Relaxed structures from a DFT study of one Ru atom on free-standing monolayer 1H-MoS2 with two neighbouring S vacancies in the upper face

They can include metastable forms and reference structures, such as a clean host or a free molecule. Learned potentials proposed many of the starting structures, and made any amorphous part.

A slab (Mo27RuS52), relaxed in r2SCAN+rVV10:
80
Lattice="14.2758 8.2421 0 -14.2758 8.2421 0 0 0 17" pbc="T T F"
S -0.812 1.446 6.739
S 0.789 15.095 6.767
S 2.37 1.432 6.898
S 0.815 4.142 6.941
S -2.402 4.165 6.915
S -10.268 6.863 6.908
S 11.862 6.872 6.861
S 10.296 9.637 6.935
S -5.554 4.135 7.003
S -7.133 6.895 7.019
S -3.973 6.907 7.018
S -0.791 6.913 6.998
S 2.393 6.873 7.04
S 8.732 6.886 7.038
S -2.382 9.649 7.03
S 0.797 9.629 7.02
S 3.973 9.611 7.038
S 7.144 9.611 7.032
S -8.745 9.656 7.041
S -3.972 12.382 7.027
S -0.786 12.368 6.96
S 2.384 12.357 6.957
S 5.576 12.351 6.997
S 3.974 4.117 7.058
S 7.133 4.14 7.07
S 5.56 6.867 7.071
S -5.565 9.649 7.054
Mo 13.531 7.869 8.242
Mo -11.959 7.776 8.349
Mo 0.685 2.249 8.399
Mo -2.321 2.3 8.388
Mo -3.956 5.046 8.54
Mo -0.797 5.029 8.496
Mo -8.754 7.8 8.55
Mo 10.391 7.83 8.518
Mo -2.327 13.33 8.518
Mo 3.958 13.293 8.505
Mo 0.793 13.366 8.453
Mo 3.898 2.268 8.579
Mo 2.364 5.018 8.576
Mo 5.545 5.038 8.63
Mo -7.137 5.051 8.562
Mo 8.746 5.065 8.603
Mo -5.556 7.803 8.59
Mo -2.376 7.806 8.573
Mo 0.793 7.795 8.577
Mo 3.965 7.791 8.61
Mo 7.161 7.799 8.608
Mo -7.156 10.548 8.618
Mo 5.562 10.542 8.582
Mo 8.752 10.545 8.554
Mo -3.958 10.564 8.596
Mo -0.778 10.571 8.568
Mo 2.375 10.56 8.564
S -2.326 4.049 10.034
S 0.713 4.008 10.041
S -10.443 6.89 10.014
S 10.459 9.65 10.045
S -2.087 15.248 10.009
S 2.041 1.181 10.06
S -5.532 4.134 10.109
S -0.795 6.839 10.101
S -7.171 6.882 10.122
S -3.954 6.864 10.125
S 2.358 6.853 10.144
S 8.819 6.921 10.125
S -8.787 9.602 10.139
S -2.357 9.646 10.135
S 0.796 9.644 10.128
S 7.174 9.645 10.141
S 3.958 9.651 10.142
S -3.899 12.426 10.123
S 5.531 12.398 10.104
S -0.731 12.486 10.077
S 2.344 12.467 10.06
S 3.915 4.086 10.154
S 7.153 4.14 10.174
S 5.561 6.886 10.172
S -5.548 9.632 10.157
Ru 0.578 15.534 10.261

A slab (Mo27RuS52), relaxed in r2SCAN+rVV10:
80
Lattice="14.2758 8.2421 0 -14.2758 8.2421 0 0 0 17" pbc="T T F"
Ru -11.88 7.82 6.225
S -0.823 1.365 7.445
S 0.73 15.049 7.399
S 2.366 1.432 7.488
S 0.805 4.15 7.543
S -10.306 6.869 7.535
S 2.373 12.314 7.547
S -2.356 15.119 7.524
S -5.559 4.12 7.635
S -2.408 4.119 7.566
S -7.14 6.88 7.64
S -3.979 6.875 7.644
S -0.802 6.888 7.616
S 2.393 6.863 7.642
S 8.742 6.871 7.647
S -8.734 9.635 7.647
S -2.389 9.618 7.643
S 0.791 9.598 7.628
S 3.979 9.592 7.642
S 7.151 9.605 7.648
S 10.315 9.632 7.584
S -0.786 12.324 7.569
S 5.56 12.343 7.617
S -3.955 12.369 7.642
S 3.982 4.119 7.654
S 7.146 4.126 7.672
S 5.567 6.859 7.67
S -5.556 9.626 7.666
Mo 0.714 2.267 9.004
Mo -12.059 7.782 9.038
Mo 0.805 13.299 9.042
Mo -0.721 16.049 8.962
Mo -2.311 2.269 9.068
Mo -0.799 5.014 9.122
Mo 10.384 7.81 9.147
Mo -2.315 13.314 9.138
Mo 3.916 13.272 9.118
Mo 3.921 2.268 9.177
Mo -7.152 5.04 9.184
Mo -3.963 5.024 9.178
Mo 2.367 5.014 9.176
Mo 5.553 5.029 9.226
Mo -8.762 7.798 9.167
Mo -5.562 7.784 9.209
Mo -2.382 7.784 9.193
Mo 0.792 7.773 9.186
Mo 3.969 7.775 9.213
Mo 7.164 7.784 9.214
Mo -7.15 10.533 9.219
Mo -3.955 10.545 9.209
Mo -0.784 10.536 9.179
Mo 2.375 10.528 9.168
Mo 5.557 10.528 9.194
Mo 8.749 10.532 9.186
Mo -5.523 13.291 9.211
S 2.119 1.265 10.639
S -10.49 6.883 10.628
S -2.159 15.227 10.643
S -2.324 4.043 10.68
S 0.727 4.012 10.66
S -5.55 4.121 10.74
S -0.794 6.826 10.72
S 2.364 6.839 10.75
S -7.185 6.87 10.743
S 8.805 6.897 10.742
S 0.796 9.617 10.737
S 10.439 9.623 10.69
S -3.894 12.409 10.738
S -0.725 12.448 10.685
S 2.326 12.431 10.674
S 5.505 12.387 10.717
S 3.926 4.086 10.754
S -3.962 6.85 10.751
S 5.564 6.869 10.775
S -8.782 9.6 10.75
S -5.551 9.62 10.768
S -2.362 9.624 10.753
S 3.957 9.629 10.75
S 7.163 9.626 10.756
S -7.121 12.367 10.775

A slab (Mo27RuS52), relaxed in r2SCAN+rVV10:
80
Lattice="14.2758 8.2421 0 -14.2758 8.2421 0 0 0 17" pbc="T T F"
Ru 0.792 0.458 6.338
S -0.963 1.418 7.274
S 2.549 1.472 7.272
S 11.882 6.86 7.342
S 0.746 14.942 7.274
S -2.445 4.148 7.422
S 0.815 4.165 7.361
S -10.262 6.866 7.361
S 10.25 9.638 7.444
S -0.804 12.301 7.444
S 2.369 12.293 7.422
S -5.572 4.128 7.512
S 4.015 4.147 7.513
S -7.127 6.882 7.512
S -3.984 6.888 7.524
S -0.803 6.89 7.487
S 2.396 6.872 7.512
S 8.723 6.868 7.522
S -8.677 9.646 7.513
S -2.39 9.612 7.529
S 0.788 9.595 7.512
S 3.972 9.591 7.524
S 7.129 9.609 7.529
S 5.564 12.344 7.487
S -3.967 12.363 7.522
S 7.155 4.132 7.556
S 5.569 6.868 7.552
S -5.544 9.631 7.552
Mo 13.494 7.791 8.746
Mo 0.76 2.243 8.759
Mo -11.954 7.779 8.759
Mo -2.397 2.291 8.921
Mo 0.785 13.263 8.921
Mo 3.975 2.296 9.034
Mo -0.8 4.998 8.969
Mo 2.371 5.009 9.026
Mo -8.753 7.791 9.026
Mo 10.371 7.808 9.005
Mo -2.329 13.321 9.005
Mo 3.928 13.294 8.968
Mo -7.155 5.046 9.061
Mo -3.975 5.038 9.054
Mo 5.562 5.041 9.107
Mo 8.752 5.054 9.095
Mo -5.56 7.791 9.094
Mo -2.382 7.777 9.075
Mo 0.792 7.766 9.061
Mo 3.967 7.774 9.094
Mo 7.157 7.792 9.098
Mo -7.129 10.539 9.107
Mo -3.949 10.545 9.098
Mo -0.79 10.528 9.066
Mo 2.375 10.523 9.054
Mo 5.544 10.534 9.075
Mo 8.722 10.537 9.066
S 2.152 1.243 10.391
S 0.731 3.943 10.465
S -2.334 4.051 10.538
S -10.496 6.904 10.465
S 12.134 7.006 10.494
S 2.341 12.438 10.538
S -5.559 4.13 10.62
S 3.926 4.093 10.62
S -0.789 6.795 10.586
S 2.359 6.818 10.618
S -7.192 6.877 10.618
S -3.963 6.853 10.636
S 8.81 6.907 10.62
S -8.768 9.597 10.62
S -2.36 9.614 10.641
S 0.796 9.606 10.62
S 3.953 9.626 10.636
S 7.146 9.634 10.641
S 10.408 9.618 10.562
S -3.89 12.419 10.62
S -0.743 12.447 10.562
S 5.49 12.404 10.586
S 7.16 4.134 10.662
S 5.563 6.875 10.661
S -5.541 9.623 10.661

A slab (Mo27RuS52, net moment 2 μB), relaxed in r2SCAN+rVV10:
80
Lattice="14.2758 8.2421 0 -14.2758 8.2421 0 0 0 17" pbc="T T F"
Ru -13.529 8.671 6.123
S -0.869 1.4 7.546
S 0.778 15.029 7.546
S 2.379 1.374 7.608
S 0.804 4.132 7.633
S -2.43 4.177 7.624
S -10.295 6.871 7.632
S 11.95 6.898 7.644
S 2.403 12.29 7.624
S -5.569 4.129 7.715
S -7.145 6.887 7.732
S -3.991 6.901 7.729
S -0.803 6.895 7.7
S 2.393 6.852 7.733
S 8.746 6.87 7.742
S -2.396 9.623 7.734
S 0.792 9.595 7.715
S 3.981 9.577 7.729
S 7.137 9.596 7.733
S 10.265 9.624 7.654
S -0.808 12.318 7.655
S 5.571 12.339 7.7
S -3.953 12.38 7.743
S 3.98 4.11 7.751
S 7.147 4.125 7.774
S 5.568 6.848 7.765
S -8.725 9.632 7.75
S -5.56 9.639 7.765
Mo -2.381 2.334 9.113
Mo 0.689 2.253 9.115
Mo -11.979 7.711 9.114
Mo 13.6 7.851 9.076
Mo 0.831 13.253 9.113
Mo -0.806 5.018 9.199
Mo 10.382 7.82 9.238
Mo -2.311 13.322 9.239
Mo 3.943 13.276 9.199
Mo 3.921 2.262 9.272
Mo -7.15 5.041 9.272
Mo -3.973 5.047 9.255
Mo 2.361 5.002 9.268
Mo 5.55 5.023 9.324
Mo 8.754 5.053 9.313
Mo -8.763 7.784 9.268
Mo -5.566 7.796 9.304
Mo -2.387 7.79 9.281
Mo 0.792 7.77 9.272
Mo 3.969 7.764 9.304
Mo 7.163 7.782 9.307
Mo -7.15 10.535 9.324
Mo -0.786 10.533 9.265
Mo 2.386 10.519 9.256
Mo 5.554 10.521 9.281
Mo 8.73 10.536 9.264
Mo -3.954 10.553 9.307
S 2.108 1.216 10.716
S 0.711 4 10.745
S -10.456 6.856 10.744
S 12.141 7.009 10.728
S -5.55 4.125 10.822
S -2.344 4.066 10.76
S 3.919 4.074 10.849
S -0.797 6.825 10.803
S 2.359 6.83 10.839
S -7.18 6.868 10.838
S -3.965 6.859 10.84
S 8.81 6.905 10.838
S -8.787 9.597 10.849
S -2.359 9.627 10.845
S 0.798 9.614 10.822
S 3.959 9.619 10.84
S 7.158 9.626 10.844
S 10.424 9.648 10.766
S -3.89 12.418 10.838
S -0.707 12.444 10.766
S 2.35 12.42 10.76
S 5.513 12.381 10.803
S 7.154 4.13 10.877
S 5.564 6.865 10.87
S -5.548 9.626 10.87

A slab (Mo27RuS52), relaxed in r2SCAN+rVV10:
80
Lattice="14.2758 8.2421 0 -14.2758 8.2421 0 0 0 17" pbc="T T F"
S 0.829 15.067 6.74
S -0.825 1.387 6.767
S 0.792 4.17 6.909
S -10.298 6.885 6.942
S -11.867 9.587 6.899
S -0.798 12.349 6.936
S 2.389 12.33 6.915
S -2.409 15.088 6.863
S -5.555 4.127 7.021
S -2.4 4.138 6.958
S 3.973 4.092 7.042
S -7.144 6.887 7.042
S -3.983 6.886 7.039
S -0.808 6.905 6.997
S 2.388 6.868 7.02
S 8.721 6.862 7.028
S -2.398 9.633 7.033
S 0.788 9.615 7.003
S 3.979 9.598 7.018
S 7.149 9.606 7.031
S 10.302 9.628 6.961
S -3.963 12.37 7.039
S 5.575 12.352 6.999
S 5.557 6.849 7.055
S -8.74 9.634 7.059
S -5.566 9.633 7.072
S -7.141 12.358 7.071
Mo -0.711 16.036 8.243
Mo 0.738 2.249 8.349
Mo -12.002 7.72 8.4
Mo 0.814 13.332 8.389
Mo -2.321 2.255 8.454
Mo -0.802 5.033 8.505
Mo 10.365 7.813 8.519
Mo 2.376 10.543 8.541
Mo -2.316 13.335 8.518
Mo 3.941 13.288 8.497
Mo 3.896 2.251 8.579
Mo -7.145 5.04 8.578
Mo -3.96 5.029 8.565
Mo 2.361 5.012 8.55
Mo 5.54 5.022 8.618
Mo 8.742 5.051 8.604
Mo -8.765 7.789 8.577
Mo -5.563 7.79 8.611
Mo -2.382 7.797 8.583
Mo 0.789 7.787 8.563
Mo 3.963 7.78 8.591
Mo 7.153 7.784 8.597
Mo -7.158 10.534 8.631
Mo 5.556 10.532 8.574
Mo 8.749 10.534 8.568
Mo -3.958 10.554 8.609
Mo -0.783 10.558 8.555
S 0.728 4.005 10.014
S -10.465 6.864 10.043
S 12.146 7.062 10.01
S -0.706 12.484 10.045
S 2.327 12.453 10.035
S 2.025 1.185 10.061
S -2.324 4.047 10.06
S -5.543 4.119 10.129
S 3.905 4.082 10.14
S -0.79 6.842 10.105
S 2.358 6.842 10.123
S -7.179 6.867 10.145
S -3.955 6.854 10.143
S 8.795 6.903 10.124
S -2.352 9.642 10.141
S 0.798 9.635 10.11
S 3.951 9.637 10.125
S 7.159 9.628 10.136
S 10.431 9.617 10.077
S -3.889 12.428 10.126
S 5.509 12.385 10.102
S 7.145 4.134 10.175
S 5.551 6.872 10.157
S -8.796 9.599 10.155
S -5.548 9.624 10.173
Ru -0.55 0.988 10.26

A slab (Mo27RuS52, net moment 2 μB), relaxed in r2SCAN+rVV10:
80
Lattice="14.2758 8.2421 0 -14.2758 8.2421 0 0 0 17" pbc="T T F"
S -0.8 1.595 6.747
S 11.739 6.806 6.927
S 2.499 12.284 6.906
S 2.384 1.396 7.026
S -2.437 4.235 6.954
S 0.815 4.17 6.995
S -10.303 6.891 7.042
S 10.248 9.667 6.955
S -0.861 12.314 7.011
S 3.963 4.111 7.112
S 7.12 4.116 7.136
S -5.567 4.168 7.056
S 5.53 6.84 7.1
S -7.138 6.91 7.105
S -3.988 6.934 7.1
S -0.816 6.919 7.064
S 2.371 6.864 7.084
S 8.647 6.858 7.051
S -8.736 9.633 7.133
S -5.562 9.648 7.147
S -2.385 9.64 7.127
S 0.771 9.606 7.072
S 3.996 9.565 7.053
S 7.125 9.614 7.055
S -3.985 12.362 7.113
S 5.583 12.37 7.055
S 0.613 15.195 7.32
Ru 13.012 8.202 8.236
Mo -2.337 2.383 8.418
Mo 0.879 13.089 8.433
Mo 0.72 2.314 8.457
Mo 10.264 7.809 8.528
Mo -0.815 5.043 8.559
Mo 2.352 5.029 8.631
Mo -7.136 5.058 8.631
Mo -3.973 5.071 8.61
Mo -11.889 7.814 8.584
Mo 0.784 7.784 8.633
Mo 3.956 7.77 8.645
Mo 7.116 7.792 8.635
Mo 2.41 10.498 8.577
Mo 5.556 10.529 8.612
Mo 8.723 10.563 8.582
Mo -2.383 13.29 8.635
Mo 3.96 13.274 8.571
Mo 3.915 2.284 8.658
Mo 5.53 5.034 8.681
Mo 8.718 5.062 8.666
Mo -8.743 7.784 8.657
Mo -5.561 7.808 8.684
Mo -2.386 7.805 8.663
Mo -7.158 10.542 8.703
Mo -3.961 10.562 8.695
Mo -0.775 10.559 8.652
Mo 0.076 15.034 9.659
S 10.411 9.665 10.048
S 0.696 4.033 10.115
S -2.343 4.068 10.102
S 11.953 7.017 10.088
S 2.393 12.352 10.108
S 2.164 1.334 10.158
S -5.543 4.126 10.168
S 3.911 4.109 10.219
S 7.131 4.147 10.241
S -10.395 6.847 10.172
S -0.795 6.836 10.174
S -7.161 6.867 10.219
S -3.962 6.865 10.216
S 2.352 6.851 10.198
S 5.538 6.881 10.215
S 8.738 6.931 10.17
S -8.781 9.604 10.23
S -2.349 9.643 10.228
S 0.825 9.623 10.173
S 3.971 9.617 10.175
S 7.157 9.643 10.168
S -3.95 12.42 10.227
S 5.534 12.373 10.154
S -0.709 12.535 10.217
S -5.554 9.634 10.253

A slab (Mo27RuS52), relaxed in r2SCAN+rVV10:
80
Lattice="14.2758 8.2421 0 -14.2758 8.2421 0 0 0 17" pbc="T T F"
Ru 13.446 7.764 6.186
S -0.807 1.394 7.505
S 2.43 1.402 7.522
S 0.802 15.091 7.508
S -2.408 4.121 7.608
S 0.82 4.133 7.587
S -10.285 6.886 7.586
S 11.89 6.866 7.579
S 10.288 9.63 7.616
S -0.791 12.341 7.619
S 2.363 12.34 7.609
S -5.562 4.125 7.676
S 3.984 4.124 7.683
S 7.143 4.125 7.708
S -7.131 6.877 7.681
S -3.973 6.874 7.687
S -0.796 6.873 7.663
S 2.388 6.87 7.681
S 5.554 6.866 7.707
S 8.717 6.871 7.685
S -8.712 9.631 7.683
S -5.553 9.621 7.707
S -2.385 9.613 7.689
S 0.79 9.606 7.677
S 3.965 9.608 7.687
S 7.131 9.612 7.689
S -3.966 12.358 7.686
S 5.554 12.358 7.663
Mo 0.795 2.216 9.031
Mo -11.956 7.819 9.032
Mo -2.357 2.248 9.102
Mo 13.532 7.818 9.08
Mo 0.772 13.323 9.106
Mo 3.933 2.271 9.205
Mo -7.148 5.042 9.23
Mo -3.962 5.023 9.219
Mo -0.794 4.993 9.166
Mo 2.373 5.016 9.21
Mo -8.745 7.79 9.211
Mo -2.376 7.776 9.238
Mo 0.792 7.773 9.23
Mo 10.351 7.817 9.187
Mo -0.785 10.542 9.225
Mo 2.368 10.543 9.22
Mo 5.545 10.539 9.238
Mo 8.735 10.534 9.224
Mo -2.331 13.3 9.188
Mo 3.927 13.301 9.166
Mo 5.551 5.032 9.261
Mo 8.742 5.048 9.251
Mo -5.555 7.782 9.253
Mo 3.961 7.783 9.254
Mo 7.146 7.789 9.253
Mo -7.143 10.534 9.261
Mo -3.957 10.538 9.254
S 2.184 1.26 10.695
S -2.33 4.027 10.716
S 0.75 3.979 10.682
S -10.452 6.901 10.683
S 12.075 6.974 10.701
S 10.41 9.619 10.743
S -0.74 12.45 10.743
S 2.324 12.454 10.718
S -5.549 4.12 10.782
S 3.929 4.087 10.787
S 7.149 4.128 10.814
S -3.955 6.846 10.795
S -0.789 6.81 10.762
S 2.362 6.838 10.791
S -7.172 6.87 10.79
S 5.553 6.872 10.813
S 8.781 6.897 10.784
S -8.772 9.603 10.787
S -5.548 9.617 10.813
S -2.36 9.62 10.797
S 0.793 9.62 10.783
S 3.95 9.637 10.795
S 7.15 9.632 10.796
S -3.912 12.4 10.784
S 5.503 12.397 10.762

A slab (Mo27RuS52), relaxed in r2SCAN+rVV10:
80
Lattice="14.2758 8.2421 0 -14.2758 8.2421 0 0 0 17" pbc="T T F"
S 1.073 14.932 6.637
S -0.814 1.644 6.852
S -2.599 14.973 6.914
S 2.4 1.441 6.986
S -10.205 6.867 7
S -0.85 12.32 7.039
S 2.478 12.278 6.983
S -5.537 4.145 7.141
S -2.421 4.214 7.057
S 0.835 4.212 7.051
S -7.104 6.893 7.149
S -0.798 6.93 7.134
S 0.788 9.622 7.133
S 4.003 9.589 7.139
S 7.152 9.611 7.147
S 10.298 9.639 7.075
S 5.615 12.349 7.1
S 3.976 4.139 7.166
S 7.126 4.13 7.196
S -3.969 6.914 7.173
S 2.392 6.892 7.161
S 5.553 6.862 7.187
S 8.694 6.874 7.161
S -8.719 9.649 7.151
S -5.562 9.637 7.199
S -2.392 9.636 7.176
S -3.999 12.343 7.175
Ru -0.702 16.008 7.488
Mo -11.931 7.767 8.411
Mo 0.813 13.285 8.411
Mo 0.719 2.332 8.49
Mo -2.316 2.369 8.525
Mo -0.791 5.056 8.632
Mo 10.35 7.811 8.644
Mo 2.4 10.54 8.644
Mo 3.98 13.291 8.577
Mo 3.911 2.274 8.664
Mo 2.368 5.043 8.696
Mo 5.54 5.038 8.749
Mo -7.126 5.052 8.691
Mo -3.953 5.06 8.697
Mo 8.723 5.052 8.736
Mo -8.735 7.796 8.661
Mo -5.554 7.801 8.741
Mo -2.373 7.811 8.727
Mo 0.796 7.807 8.705
Mo 3.97 7.793 8.73
Mo 7.142 7.8 8.727
Mo -7.159 10.543 8.748
Mo -3.965 10.546 8.748
Mo 5.571 10.542 8.692
Mo 8.75 10.547 8.677
Mo -0.781 10.58 8.687
Mo -2.376 13.312 8.677
Mo -0.224 15.414 9.524
S 2.113 1.234 10.089
S -10.459 6.89 10.094
S 2.336 12.47 10.088
S 0.722 4.029 10.171
S -5.537 4.126 10.249
S -2.305 4.074 10.191
S -0.78 6.855 10.244
S 8.772 6.921 10.247
S 0.816 9.667 10.237
S 10.46 9.662 10.151
S 5.52 12.402 10.208
S -0.695 12.533 10.189
S 3.912 4.078 10.265
S 7.132 4.135 10.306
S -7.179 6.875 10.258
S -3.952 6.871 10.283
S 2.364 6.867 10.271
S 5.552 6.884 10.295
S -8.802 9.597 10.255
S -5.564 9.628 10.306
S 7.169 9.649 10.261
S -2.34 9.657 10.282
S 3.964 9.659 10.25
S -3.933 12.399 10.271
S 11.864 6.909 10.363

A slab (Mo27RuS52, net moment 2 μB), relaxed in r2SCAN+rVV10:
80
Lattice="14.2758 8.2421 0 -14.2758 8.2421 0 0 0 17" pbc="T T F"
S -2.421 4.397 6.733
S -0.873 1.488 6.831
S 2.375 1.427 6.901
S 0.832 4.153 6.912
S -10.162 6.786 6.86
S 10.236 9.576 6.945
S -5.572 4.112 6.967
S 8.624 6.8 7.041
S -7.094 6.879 6.994
S -3.988 6.991 6.974
S -0.766 6.989 6.964
S 0.823 9.647 7.045
S -2.383 9.685 7.039
S 2.421 12.314 6.984
S 5.591 12.306 7.012
S -0.798 12.371 7.037
S 3.972 4.083 7.081
S 7.101 4.115 7.108
S 5.531 6.834 7.104
S 2.402 6.861 7.05
S 11.861 6.918 7.146
S -8.75 9.648 7.053
S 3.993 9.58 7.064
S 7.143 9.587 7.052
S -5.576 9.681 7.062
S -3.963 12.405 7.101
S 0.77 15.108 7.137
Mo -2.382 2.637 8.244
Mo -11.726 7.778 8.34
Mo 0.673 2.29 8.397
Mo -0.797 5.099 8.435
Mo -7.111 5.036 8.55
Mo -3.977 5.117 8.47
Mo -8.693 7.77 8.533
Mo 8.764 10.536 8.536
Mo 0.853 13.226 8.537
Mo 3.999 13.261 8.524
Mo 2.349 4.999 8.581
Mo 10.157 7.654 8.608
Mo -5.555 7.823 8.576
Mo -2.377 7.831 8.551
Mo 0.807 7.804 8.577
Mo 3.956 7.767 8.639
Mo 7.125 7.767 8.644
Mo -10.394 10.476 8.597
Mo -7.176 10.53 8.643
Mo 2.42 10.529 8.6
Mo 5.581 10.508 8.61
Mo -3.971 10.558 8.625
Mo -0.771 10.551 8.602
Mo -2.327 13.27 8.646
Mo 5.516 5.007 8.67
Mo 8.685 5.028 8.665
Ru 12.536 8.572 8.658
Mo 0.248 15.75 9.315
S 0.666 4.029 10.026
S -2.36 4.204 9.982
S -10.33 6.864 10.031
S 10.647 9.624 9.975
S -5.491 4.133 10.077
S -7.13 6.863 10.115
S -3.959 6.888 10.094
S -0.794 6.863 10.077
S -12.391 9.315 10.121
S -8.799 9.558 10.145
S 2.421 12.416 10.133
S 5.577 12.378 10.114
S 3.875 4.046 10.176
S 2.339 6.828 10.157
S 8.658 6.841 10.244
S 5.522 6.86 10.209
S -5.56 9.618 10.174
S -2.364 9.625 10.151
S 0.818 9.622 10.15
S 3.985 9.618 10.181
S 7.216 9.641 10.157
S -7.175 12.332 10.226
S -3.943 12.37 10.195
S -0.714 12.395 10.171
S -2.323 15.097 10.267

A slab (Mo27RuS52, net moment 2 μB), relaxed in r2SCAN+rVV10:
80
Lattice="14.2758 8.2421 0 -14.2758 8.2421 0 0 0 17" pbc="T T F"
S -0.702 1.879 6.632
S -2.708 14.813 6.877
S -2.438 4.299 6.985
S 10.291 9.601 7.003
S -5.566 4.135 7.139
S 0.876 4.242 7.07
S -10.248 6.862 7.102
S -0.788 6.954 7.15
S -11.859 9.632 7.075
S -0.808 12.316 7.148
S 2.398 12.321 7.106
S 0.761 15.125 7.114
S 3.984 4.115 7.228
S 5.534 6.844 7.24
S 8.621 6.811 7.156
S -7.127 6.882 7.203
S -3.99 6.932 7.189
S 2.404 6.888 7.21
S -8.727 9.624 7.235
S -2.396 9.63 7.22
S 0.803 9.618 7.199
S 3.981 9.593 7.204
S 7.132 9.593 7.17
S -4.008 12.293 7.234
S 5.564 12.347 7.169
S -5.579 9.623 7.255
S -7.164 12.341 7.255
Ru 12.91 8.212 7.544
Mo -2.266 2.43 8.376
Mo 0.716 2.339 8.482
Mo -0.796 5.065 8.617
Mo 10.307 7.706 8.579
Mo -11.878 7.771 8.597
Mo 0.799 13.262 8.627
Mo 3.912 2.267 8.75
Mo -7.131 5.03 8.727
Mo 2.38 5.039 8.743
Mo -3.963 5.055 8.679
Mo -8.733 7.774 8.749
Mo 0.8 7.792 8.75
Mo 2.392 10.535 8.736
Mo 5.569 10.526 8.741
Mo 8.772 10.525 8.654
Mo -2.374 13.256 8.731
Mo 3.943 13.286 8.681
Mo 5.537 5.023 8.81
Mo 8.71 5.032 8.781
Mo -5.562 7.784 8.785
Mo -2.379 7.795 8.752
Mo 3.966 7.785 8.787
Mo 7.14 7.779 8.759
Mo -7.164 10.523 8.818
Mo -3.975 10.514 8.807
Mo -0.781 10.532 8.756
Mo -0.259 15.659 9.242
S 10.54 9.617 10.045
S -2.315 4.038 10.133
S 2.096 1.282 10.177
S 0.694 4.023 10.175
S -5.509 4.084 10.243
S -10.409 6.863 10.237
S 2.348 12.435 10.245
S 3.911 4.08 10.334
S -7.156 6.837 10.315
S -3.951 6.833 10.3
S -0.791 6.824 10.264
S 2.36 6.853 10.325
S 5.559 6.879 10.345
S 8.786 6.911 10.277
S -8.795 9.584 10.336
S -2.353 9.61 10.336
S 0.813 9.621 10.309
S 3.98 9.641 10.316
S 7.214 9.64 10.272
S -3.945 12.373 10.326
S -0.743 12.425 10.271
S 5.534 12.377 10.265
S -2.331 15.11 10.325
S 7.133 4.123 10.367
S -5.566 9.597 10.368

A slab (Mo27RuS52), relaxed in r2SCAN+rVV10:
80
Lattice="14.2758 8.2421 0 -14.2758 8.2421 0 0 0 17" pbc="T T F"
S 0.815 15.082 6.718
S -0.831 1.409 6.772
S 2.322 1.442 6.927
S -2.426 4.177 6.917
S -10.264 6.844 6.909
S 11.811 6.862 6.864
S 2.404 12.33 6.932
S -0.823 12.365 6.941
S -5.569 4.126 7.017
S 0.788 4.147 6.955
S -7.149 6.893 7.04
S -3.997 6.91 7.034
S -0.815 6.924 7.003
S 0.775 9.624 7.018
S 3.963 9.592 7.046
S 7.131 9.595 7.047
S 10.278 9.618 6.954
S -2.41 9.653 7.039
S 5.578 12.334 7.001
S -4.002 12.381 7.044
S 3.948 4.098 7.09
S 7.105 4.131 7.1
S 2.374 6.86 7.058
S 5.54 6.85 7.096
S 8.708 6.877 7.06
S -8.774 9.649 7.066
S -5.592 9.649 7.08
Ru -0.735 16.032 8.129
Mo -11.991 7.751 8.323
Mo -2.321 2.329 8.385
Mo 0.61 2.281 8.424
Mo 0.803 13.358 8.399
Mo -0.822 5.046 8.505
Mo 10.372 7.816 8.534
Mo -2.346 13.347 8.508
Mo 3.953 13.272 8.499
Mo 3.868 2.244 8.603
Mo -7.15 5.042 8.575
Mo -3.973 5.045 8.552
Mo 2.333 5.007 8.598
Mo 8.723 5.059 8.628
Mo -8.776 7.793 8.568
Mo -5.576 7.801 8.612
Mo -2.397 7.813 8.584
Mo 0.771 7.798 8.584
Mo 3.945 7.781 8.628
Mo 7.143 7.79 8.631
Mo -7.183 10.541 8.647
Mo 5.549 10.53 8.593
Mo 8.737 10.537 8.567
Mo -3.976 10.568 8.615
Mo -0.796 10.578 8.564
Mo 2.359 10.551 8.559
Mo 5.519 5.026 8.661
S -2.013 15.299 9.942
S -10.49 6.87 10.007
S 10.458 9.658 10.05
S 2.322 12.466 10.043
S 1.942 1.158 10.094
S 0.664 4.026 10.072
S -5.544 4.126 10.123
S -2.336 4.058 10.053
S -7.191 6.872 10.139
S -3.969 6.862 10.139
S -0.816 6.852 10.111
S 8.804 6.916 10.147
S 3.935 9.649 10.148
S -2.367 9.657 10.144
S 0.776 9.652 10.126
S -3.901 12.439 10.135
S 5.515 12.387 10.111
S -0.725 12.515 10.058
S 3.88 4.066 10.177
S 7.13 4.133 10.204
S 2.33 6.85 10.158
S 5.537 6.88 10.196
S -8.817 9.584 10.166
S -5.565 9.631 10.179
S 7.16 9.639 10.159
Mo 0.673 15.465 10.282
